Relaxed surfaces of GeBr2 (P42/mnm)

Miller indices refer to the conventional cell with roughly a = 6.6 Å, c = 4.3 Å. A slab's termination, or an adsorbate's site, needn't be the most stable one. Unless it was free, the lattice is the bulk crystal's, which may come from another functional.

A (101) slab (16 Br and 8 Ge atoms), relaxed in r2SCAN with the first 10 atoms held:
24
Lattice="6.6789 0 0 0 7.8362 0 0 0 27.8732" pbc="T T F"
Br 1.989 2.592 11.484
Br 1.35 6.51 11.484
Br 4.69 0.29 12.896
Br 5.329 4.208 12.896
Ge 3.339 2.513 13.937
Ge 0 6.431 13.937
Br 1.35 0.818 14.977
Br 1.989 4.736 14.977
Br 4.69 2.434 16.389
Br 5.329 6.352 16.389
Ge 3.23 6.041 7.148
Br 2.08 0.303 7.797
Br 1.634 4.413 8.068
Br 5.324 2.053 9.149
Br 4.842 6.119 9.128
Ge 3.695 0.551 10.127
Ge 0.264 4.33 10.642
Ge 3.603 4.614 17.232
Ge 0.356 0.557 17.746
Br 1.503 2.825 18.745
Br 1.985 6.891 18.724
Br 4.973 4.532 19.805
Br 5.42 0.805 20.076
Ge 6.57 2.904 20.725

A (101) slab (16 Br and 8 Ge atoms), relaxed in r2SCAN with the first 8 atoms held:
24
Lattice="6.6789 0 0 0 7.8362 0 0 0 26.4607" pbc="T T F"
Ge 3.339 0.369 11.484
Ge 0 4.287 11.484
Br 1.989 2.592 12.524
Br 1.35 6.51 12.524
Br 4.69 0.29 13.937
Br 5.329 4.208 13.937
Ge 3.339 2.513 14.977
Ge 0 6.431 14.977
Br 4.495 3.599 7.16
Br 5.523 7.517 7.16
Ge 6.441 2.399 8.018
Ge 3.578 6.317 8.018
Br 2.296 0.589 9.054
Br 1.043 4.507 9.054
Br 5.569 1.906 10.423
Br 4.45 5.824 10.423
Br 1.11 0.976 16.038
Br 2.229 4.894 16.038
Br 4.383 2.294 17.406
Br 5.636 6.212 17.406
Ge 0.238 0.483 18.443
Ge 3.101 4.401 18.443
Br 1.156 3.202 19.301
Br 2.184 7.12 19.301

A (111) slab (40 Br and 20 Ge atoms), relaxed in r2SCAN with the first 34 atoms held:
60
Lattice="7.8362 0 0 3.5488 15.0746 0 0 0 29.3773" pbc="T T F"
Br 1.853 4.518 11.297
Br 7.546 12.056 11.297
Br 3.47 0.905 11.593
Br 5.771 3.952 11.593
Ge 7.467 6.197 11.593
Br 9.162 8.442 11.593
Br 3.628 11.49 11.593
Ge 5.323 13.734 11.593
Br 7.388 0.339 11.889
Br 5.244 7.876 11.889
Ge 3.549 3.238 13.141
Ge 9.241 10.775 13.141
Br 7.546 6.138 14.393
Br 5.402 13.675 14.393
Ge 7.467 0.279 14.689
Br 1.326 2.524 14.689
Br 3.628 5.571 14.689
Ge 5.323 7.816 14.689
Br 7.019 10.061 14.689
Br 9.32 13.109 14.689
Br 5.244 1.958 14.985
Br 3.1 9.495 14.985
Ge 1.405 4.857 16.236
Ge 7.098 12.394 16.236
Br 7.546 0.219 17.488
Br 5.402 7.757 17.488
Ge 5.323 1.898 17.784
Br 7.019 4.143 17.784
Br 9.32 7.19 17.784
Ge 3.179 9.435 17.784
Br 4.875 11.68 17.784
Br 7.177 14.728 17.784
Br 3.1 3.577 18.08
Br 8.793 11.114 18.08
Ge 7.8 0.024 7.16
Br 7.812 2.295 8.159
Br 4.006 2.865 8.201
Br 9.192 14.434 8.188
Br 9.578 10.347 8.272
Br 5.867 9.788 8.54
Br 3.466 6.801 8.596
Ge 1.829 4.921 8.711
Ge 7.462 11.658 8.669
Br 5.079 13.975 8.773
Br 7.477 6.299 8.9
Ge 5.487 1.778 9.817
Ge 3.455 9.154 10.079
Ge 7.191 6.479 19.298
Ge 5.16 13.854 19.56
Br 3.169 9.333 20.477
Br 5.567 1.658 20.605
Ge 3.184 3.974 20.708
Ge 8.818 10.711 20.666
Br 4.779 5.844 20.837
Br 7.181 8.831 20.781
Br 8.904 5.286 21.105
Br 1.454 1.199 21.19
Br 6.641 12.767 21.176
Br 10.671 13.338 21.218
Ge 7.134 0.534 22.217

A (201) slab (20 Br and 10 Ge atoms), relaxed in r2SCAN with the first 12 atoms held:
30
Lattice="6.6789 0 0 0 10.5737 0 0 0 26.0454" pbc="T T F"
Br 5.329 7.091 10.833
Ge 0 9.532 11.081
Br 1.35 1.4 11.329
Br 4.69 3.393 12.128
Ge 3.339 5.834 12.375
Br 1.989 8.276 12.623
Br 5.329 10.268 13.422
Ge 0 2.136 13.67
Br 1.35 4.578 13.918
Br 4.69 6.57 14.717
Ge 3.339 9.012 14.964
Br 1.989 0.88 15.212
Br 4.248 7.196 7.012
Ge 3.131 10.281 7.406
Br 1.973 1.94 7.472
Br 5.344 3.924 8.308
Ge 6.069 6.336 8.313
Br 1.518 8.975 8.845
Br 4.829 0.212 9.196
Ge 3.313 2.884 9.765
Br 2.062 5.093 9.999
Br 5.402 2.878 16.046
Ge 6.653 5.087 16.28
Br 1.489 7.758 16.85
Br 4.858 9.569 17.201
Ge 2.73 1.634 17.732
Br 2.004 4.046 17.738
Br 5.313 6.03 18.574
Ge 6.471 8.263 18.639
Br 0.909 0.775 19.033

A (001) slab (32 Br and 16 Ge atoms), relaxed in r2SCAN with the first 18 atoms held:
48
Lattice="6.6789 0 0 0 13.3578 0 0 0 30.2945" pbc="T T F"
Br 1.35 1.35 13.098
Ge 3.339 3.339 13.098
Br 5.329 5.329 13.098
Br 1.35 8.029 13.098
Ge 3.339 10.018 13.098
Br 5.329 12.007 13.098
Ge 0 0 15.147
Br 4.69 1.989 15.147
Br 1.989 4.69 15.147
Ge 0 6.679 15.147
Br 4.69 8.668 15.147
Br 1.989 11.369 15.147
Br 1.35 1.35 17.197
Ge 3.339 3.339 17.197
Br 5.329 5.329 17.197
Br 1.35 8.029 17.197
Ge 3.339 10.018 17.197
Br 5.329 12.007 17.197
Br 1.871 4.605 7.002
Br 4.808 8.752 7.002
Ge 0 6.679 7.218
Br 1.059 1.485 8.867
Ge 2.842 3.176 8.859
Br 5.361 5.42 8.932
Br 1.318 7.938 8.932
Ge 3.837 10.182 8.859
Br 5.62 11.872 8.867
Br 1.973 4.641 10.869
Br 4.706 8.717 10.869
Ge 0 6.679 11.017
Ge 0 0 11.165
Br 4.668 1.945 11.238
Br 2.011 11.413 11.238
Br 2.011 4.734 19.057
Ge 0 6.679 19.13
Br 4.668 8.624 19.057
Ge 0 0 19.278
Br 4.706 2.038 19.425
Br 1.973 11.32 19.425
Br 1.318 1.259 21.362
Ge 3.837 3.503 21.436
Br 5.62 5.194 21.428
Br 1.059 8.164 21.428
Ge 2.842 9.855 21.436
Br 5.361 12.099 21.362
Ge 0 0 23.076
Br 4.808 2.074 23.292
Br 1.871 11.284 23.292
